Relaxed structures: β-Ga2O3/β-In0.5Ga1.5O3 on β-AlIn0.5Ga0.5O3(−201)

Each layer is strained to the substrate's lattice, and an alloy is one ordered cell. In a superlattice, the layers' middles were held while the interfaces relaxed.

Bulk beta-In0.5Ga1.5O3, strained in its (-201) plane (In0.5Ga1.5O3), relaxed in r2SCAN:
{"group": "P2/m", "cell": {"a": 5.969, "b": 3.068, "c": 12.503, "beta": 102.56}, "sites": [["Ga", "2m", 0.2998, 0, 0.0905], ["Ga", "2n", 0.155, 0.5, 0.8518], ["Ga", "2n", 0.1935, 0.5, 0.4012], ["In", "2m", 0.3424, 0, 0.6602], ["O", "2m", 0.0486, 0, 0.1552], ["O", "2m", 0.2312, 0, 0.4853], ["O", "2m", 0.3882, 0, 0.8388], ["O", "2n", 0.1014, 0.5, 0.683], ["O", "2n", 0.2612, 0.5, 0.0079], ["O", "2n", 0.417, 0.5, 0.3245]]}

A superlattice of the two layers (42 Ga, 6 In and 72 O atoms), relaxed in r2SCAN:
120
Lattice="14.9797 0 0 0 3.068 0 5.7934 0 28.513" pbc="T T T"
O 13.349 0 0.932
O 3.321 0 0.977
O 5.722 1.534 0.966
O 10.968 1.534 1.024
O 0.873 1.534 1.215
O 8.184 0 1.256
Ga 14.989 0 1.75
Ga 7.344 1.534 1.81
Ga 3.465 0 2.843
Ga 10.983 1.534 2.885
O 10.084 0 3.395
O 2.61 1.534 3.423
O 5.149 0 3.617
O 15.087 0 3.626
O 12.65 1.534 3.645
O 7.578 1.534 3.657
Ga 13.339 0 4.628
Ga 5.828 1.534 4.633
Ga 8.578 0 4.658
Ga 1.088 1.534 4.658
O 1.778 0 5.647
O 9.268 1.534 5.647
O 6.822 0 5.652
O 14.312 1.534 5.652
O 11.814 0 5.86
O 4.324 1.534 5.86
Ga 3.455 0 6.405
Ga 10.945 1.534 6.405
Ga 6.934 0 7.52
Ga 14.424 1.534 7.52
O 13.555 0 8.065
O 6.065 1.534 8.065
O 3.568 0 8.273
O 8.611 0 8.279
O 11.058 1.534 8.273
O 16.101 1.534 8.279
Ga 12.03 0 9.297
Ga 16.791 0 9.267
Ga 4.561 1.534 9.292
Ga 9.301 1.534 9.267
O 5.24 0 10.308
O 10.282 0 10.3
O 2.812 1.534 10.268
O 12.719 1.534 10.28
O 15.285 0 10.53
O 7.78 1.534 10.502
Ga 14.386 1.534 11.04
Ga 6.925 0 11.082
Ga 3.045 1.534 12.116
Ga 10.38 0 12.176
O 17.185 0 12.669
O 9.516 1.534 12.71
O 7.068 0 12.948
O 14.401 1.534 12.902
O 12.02 0 12.993
O 4.667 1.534 12.959
Ga 5.322 0 13.96
In 15.519 0 13.976
Ga 8.058 1.534 13.987
Ga 12.669 1.534 14.004
O 8.725 0 14.984
O 6.287 1.534 14.967
O 13.622 0 15.062
O 11.194 1.534 15.243
O 16.255 1.534 15.181
O 3.836 0 15.263
Ga 10.372 0 15.84
Ga 17.945 1.534 15.838
Ga 6.423 1.534 16.816
Ga 13.864 0 16.925
O 5.622 0 17.447
O 8.093 1.534 17.52
O 13.036 1.534 17.484
O 10.652 0 17.692
O 17.884 1.534 17.701
O 15.476 0 17.811
In 3.97 0 18.8
In 8.742 0 18.773
Ga 11.607 1.534 18.755
Ga 16.108 1.534 18.817
O 12.232 0 19.779
O 9.849 1.534 19.836
O 17.051 0 19.891
O 4.626 1.534 20.045
O 14.663 1.534 20.097
O 7.122 0 20.166
Ga 13.846 0 20.686
Ga 6.283 1.534 20.759
Ga 9.899 1.534 21.68
Ga 17.317 0 21.753
O 9.06 0 22.272
O 16.499 1.534 22.342
O 11.557 1.534 22.394
O 14.111 0 22.547
O 6.334 1.534 22.602
O 18.931 0 22.66
In 12.213 0 23.638
Ga 15.055 1.534 23.621
In 7.441 0 23.665
Ga 19.555 1.534 23.684
O 15.686 0 24.628
O 5.531 0 24.747
O 13.278 1.534 24.737
O 8.09 1.534 24.918
O 10.561 0 24.991
O 18.126 1.534 24.954
Ga 17.299 0 25.513
Ga 9.76 1.534 25.622
Ga 5.811 0 26.598
Ga 13.218 1.534 26.6
O 12.347 0 27.175
O 19.968 1.534 27.195
O 14.908 1.534 27.257
O 17.54 0 27.376
O 7.457 0 27.455
O 9.896 1.534 27.471
Ga 18.493 1.534 28.434
Ga 10.86 0 28.478
In 15.644 0 28.462
Ga 8.125 1.534 28.451
